Relaxed structures: R-3m RbPrSe2(10-14) on P42/mnm TiO2(100)

2 cells of RbPrSe2(10-14) on 6 of TiO2(100), with [1-210] along [001]; the film is strained by +1.3% and −2.4% in the plane and +0.5% along its normal. The learned potential PET-MAD placed the film on the substrate, for up to three pairs of terminations. DFT then relaxed up to 6 Å on each side of the interface, with the rest of the substrate held and the rest of the film rigid, and the same atoms of each slab alone.

The interface (96 O, 12 Pr, 12 Rb, 24 Se and 48 Ti atoms), relaxed in r2SCAN+rVV10:
192
Lattice="8.8722 0 0 0 9.175 0 0 0 50.4" pbc="T T F"
O 2.956 1.715 6.851
O 5.913 1.715 6.851
O 8.87 1.715 6.851
O 2.956 6.302 6.851
O 5.913 6.302 6.851
O 8.87 6.302 6.851
Ti 1.475 2.211 7.826
Ti 4.433 2.211 7.826
Ti 7.39 2.211 7.826
Ti 1.475 6.798 7.826
Ti 4.433 6.798 7.826
Ti 7.39 6.798 7.826
O 0.003 3.413 8.608
O 2.96 3.413 8.608
O 5.918 3.413 8.608
O 0.003 8 8.608
O 2.96 8 8.608
O 5.918 8 8.608
O 1.48 1.005 9.194
O 4.437 1.005 9.194
O 7.394 1.005 9.194
O 1.48 5.592 9.194
O 4.437 5.592 9.194
O 7.394 5.592 9.194
Ti 2.948 4.555 10.068
Ti 5.905 4.555 10.068
Ti 8.863 4.555 10.068
Ti 2.948 9.142 10.068
Ti 5.905 9.142 10.068
Ti 8.863 9.142 10.068
O 1.478 3.74 10.963
O 4.436 3.74 10.963
O 7.393 3.74 10.963
O 1.478 8.327 10.963
O 4.436 8.327 10.963
O 7.393 8.327 10.963
O 0.001 1.45 11.477
O 2.958 1.45 11.477
O 5.915 1.45 11.477
O 0.001 6.037 11.477
O 2.958 6.037 11.477
O 5.915 6.037 11.477
Ti 1.479 2.294 12.381
Ti 4.436 2.294 12.381
Ti 7.394 2.294 12.381
Ti 1.479 6.881 12.381
Ti 4.436 6.881 12.381
Ti 7.394 6.881 12.381
O 0 3.192 13.279
O 2.957 3.192 13.279
O 5.915 3.192 13.279
O 0 7.779 13.279
O 2.957 7.779 13.279
O 5.915 7.779 13.279
O 1.479 0.898 13.777
O 4.436 0.898 13.777
O 7.394 0.898 13.777
O 1.479 5.485 13.777
O 4.436 5.485 13.777
O 7.394 5.485 13.777
Ti 0 0 14.675
Ti 2.957 0 14.675
Ti 5.915 0 14.675
Ti 0 4.588 14.675
Ti 2.957 4.588 14.675
Ti 5.915 4.588 14.675
O 1.479 3.689 15.573
O 4.436 3.689 15.573
O 7.394 3.689 15.573
O 1.479 8.277 15.573
O 4.436 8.277 15.573
O 7.394 8.277 15.573
O 0 1.396 16.071
O 2.957 1.396 16.071
O 5.915 1.396 16.071
O 0 5.983 16.071
O 2.957 5.983 16.071
O 5.915 5.983 16.071
Ti 1.479 2.294 16.969
Ti 4.436 2.294 16.969
Ti 7.394 2.294 16.969
Ti 1.479 6.881 16.969
Ti 4.436 6.881 16.969
Ti 7.394 6.881 16.969
O 0 3.192 17.867
O 2.957 3.192 17.867
O 5.915 3.192 17.867
O 0 7.779 17.867
O 2.957 7.779 17.867
O 5.915 7.779 17.867
O 1.479 0.898 18.364
O 4.436 0.898 18.364
O 7.394 0.898 18.364
O 1.479 5.485 18.364
O 4.436 5.485 18.364
O 7.394 5.485 18.364
Ti 0 0 19.262
Ti 2.957 0 19.262
Ti 5.915 0 19.262
Ti 0 4.588 19.262
Ti 2.957 4.588 19.262
Ti 5.915 4.588 19.262
O 1.478 3.718 20.131
O 4.44 3.733 20.145
O 7.391 3.72 20.141
O 7.388 8.28 20.147
O 1.488 8.29 20.16
O 4.434 8.309 20.172
O -0.001 1.387 20.684
O 2.974 1.438 20.688
O 5.9 1.428 20.674
O 0.011 5.982 20.706
O 2.966 6.008 20.729
O 5.897 6.005 20.717
Ti 7.382 2.242 21.446
Ti 1.58 2.351 21.575
Ti 1.49 6.833 21.585
Ti 7.386 6.828 21.556
Ti 4.404 2.372 21.685
Ti 4.434 6.835 21.654
O 8.87 3.297 22.324
O 2.958 3.323 22.41
O 5.912 3.334 22.417
O 8.867 7.899 22.363
O 2.95 7.907 22.509
O 5.936 7.902 22.467
O 1.535 1.114 23.041
O 7.358 1.131 23.012
O 7.397 5.681 23.036
O 4.438 1.083 23.085
O 1.468 5.713 23.09
O 4.431 5.735 23.124
Ti 0.002 0.027 23.604
Ti 8.863 4.452 23.696
Ti 5.964 9.131 23.802
Ti 5.941 4.497 23.875
Ti 2.94 9.118 23.87
Ti 2.897 4.754 24.226
O 1.418 3.765 24.657
O 7.436 3.768 24.654
O 7.511 8.601 24.75
O 4.444 3.875 24.751
O 1.357 8.59 24.768
O 4.484 8.585 24.852
Se 2.551 5.995 26.426
Se 6.81 6.015 26.778
Pr 0.095 8.055 26.872
Rb 0.176 3.383 27.143
Pr 4.693 7.994 27.213
Se 2.442 0.816 27.4
Se 6.826 0.868 27.439
Rb 4.677 3.37 27.368
Se 0.209 7.842 29.943
Se 4.624 7.838 30.166
Pr 2.399 0.685 30.339
Rb 2.407 5.269 30.306
Rb 6.87 5.29 30.306
Pr 6.879 0.681 30.383
Se 0.199 2.712 30.578
Se 4.641 2.698 30.617
Se 2.421 0.626 33.356
Se 6.857 0.626 33.356
Pr 0.2 2.656 33.568
Pr 4.636 2.656 33.568
Rb 0.2 7.247 33.568
Rb 4.636 7.247 33.568
Se 2.415 4.691 33.779
Se 6.851 4.691 33.779
Se 0.203 2.617 36.569
Se 4.639 2.617 36.569
Rb 2.418 0.063 36.781
Rb 6.854 0.063 36.781
Pr 2.418 4.647 36.781
Pr 6.854 4.647 36.781
Se 0.197 6.682 36.992
Se 4.633 6.682 36.992
Se 2.415 4.655 39.826
Se 6.851 4.655 39.826
Rb 0.198 2.12 40.025
Rb 4.634 2.12 40.025
Pr 0.196 6.655 40.037
Pr 4.632 6.655 40.037
Se 2.41 8.717 40.141
Se 6.847 8.717 40.141
Se 0.199 6.781 43.028
Se 4.635 6.781 43.028
Pr 2.41 8.852 43.049
Pr 6.846 8.852 43.049
Se 0.193 1.55 43.444
Se 4.629 1.55 43.444
Rb 2.417 4.17 43.369
Rb 6.854 4.17 43.369

The strained slab of R-3m RbPrSe2(10-14) alone (12 Pr, 12 Rb and 24 Se atoms), relaxed in r2SCAN+rVV10:
48
Lattice="8.8722 0 0 0 9.175 0 0 0 30.24" pbc="T T F"
Rb 0.208 3.281 6.903
Rb 4.644 3.28 6.91
Se 2.425 5.916 6.906
Se 6.861 5.918 6.9
Se 2.425 0.673 7.3
Se 6.861 0.673 7.301
Pr 0.207 7.789 7.314
Pr 4.643 7.789 7.314
Se 0.206 7.908 10.18
Se 4.643 7.908 10.18
Pr 2.425 0.793 10.285
Pr 6.861 0.792 10.285
Rb 2.426 5.317 10.305
Rb 6.861 5.314 10.296
Se 0.207 2.775 10.49
Se 4.643 2.775 10.49
Se 2.428 0.734 13.303
Se 6.864 0.734 13.303
Pr 0.207 2.764 13.514
Pr 4.643 2.764 13.514
Rb 0.207 7.355 13.515
Rb 4.643 7.355 13.515
Se 2.422 4.799 13.726
Se 6.858 4.799 13.726
Se 0.21 2.724 16.516
Se 4.646 2.724 16.516
Rb 2.425 0.171 16.728
Rb 6.861 0.171 16.728
Pr 2.425 4.755 16.728
Pr 6.861 4.755 16.728
Se 0.204 6.79 16.939
Se 4.64 6.79 16.939
Se 2.422 4.763 19.773
Se 6.858 4.763 19.773
Rb 0.205 2.228 19.972
Rb 4.641 2.228 19.972
Pr 0.203 6.762 19.984
Pr 4.639 6.762 19.984
Se 2.418 8.825 20.089
Se 6.854 8.825 20.089
Se 0.206 6.889 22.975
Se 4.642 6.889 22.975
Pr 2.417 8.96 22.996
Pr 6.853 8.96 22.996
Rb 2.425 4.278 23.316
Rb 6.861 4.278 23.316
Se 0.2 1.658 23.391
Se 4.636 1.658 23.391
